Relaxed crystal structures

RbInW2O8 (P-3m1), relaxed in HSE06:
{"group": "P-3m1", "cell": {"a": 5.884, "c": 7.809}, "sites": [["Rb", "1a", 0, 0, 0], ["In", "1b", 0, 0, 0.5], ["W", "2d", "1/3", "2/3", 0.2651], ["O", "2d", "1/3", "2/3", 0.0439], ["O", "6i", 0.1672, 0.8328, 0.3357]]}
